Relaxed structures: F-43m ZnTe(110) on Pnma GeS(100)

3 cells of ZnTe(110) on 5 of GeS(100), with [1-10] along [001]; the film is strained by +2.5% and −1.4% in the plane and +0.1% along its normal. The learned potential PET-MAD placed the film on the substrate, for up to three pairs of terminations. DFT then relaxed up to 6 Å on each side of the interface, with the rest of the substrate held and the rest of the film rigid, and the same atoms of each slab alone.

The strained slab of F-43m ZnTe(110) alone (27 Te and 27 Zn atoms), relaxed in r2SCAN+rVV10:
54
Lattice="0 4.4093 0 -18.0104 0 0 0 0 30.72" pbc="T T F"
Te -16.001 1.918 6.576
Te -9.997 1.916 6.577
Te -3.994 1.913 6.574
Zn -14.824 4.122 7.282
Zn -8.819 4.12 7.282
Zn -2.817 4.119 7.281
Zn -17.345 1.915 8.837
Zn -11.339 1.916 8.838
Zn -5.335 1.914 8.836
Te -12.828 4.119 8.931
Te -6.825 4.122 8.932
Te -0.823 4.12 8.933
Te -15.848 1.909 11.037
Te -9.845 1.908 11.04
Te -3.841 1.909 11.041
Zn -14.366 4.112 11.079
Zn -8.362 4.112 11.081
Zn -2.359 4.112 11.082
Zn -17.354 1.902 13.207
Zn -11.35 1.902 13.207
Zn -5.347 1.902 13.207
Te -12.829 4.107 13.206
Te -6.825 4.107 13.206
Te -0.822 4.107 13.206
Te -15.831 1.903 15.36
Te -9.827 1.903 15.36
Te -3.824 1.903 15.36
Zn -14.352 4.106 15.36
Zn -8.348 4.106 15.36
Zn -2.345 4.106 15.36
Zn -17.354 1.902 17.514
Zn -11.35 1.902 17.514
Zn -5.347 1.902 17.514
Te -12.829 4.107 17.513
Te -6.825 4.107 17.513
Te -0.822 4.107 17.513
Zn -14.362 4.112 19.639
Zn -8.359 4.112 19.639
Zn -2.355 4.112 19.639
Te -15.846 1.909 19.68
Te -9.842 1.909 19.68
Te -3.839 1.909 19.68
Te -12.824 4.12 21.789
Te -6.821 4.12 21.789
Te -0.817 4.12 21.789
Zn -17.341 1.914 21.885
Zn -11.337 1.914 21.885
Zn -5.334 1.914 21.885
Zn -14.819 4.12 23.439
Zn -8.816 4.12 23.439
Zn -2.812 4.12 23.439
Te -16 1.916 24.146
Te -9.997 1.916 24.146
Te -3.993 1.916 24.146
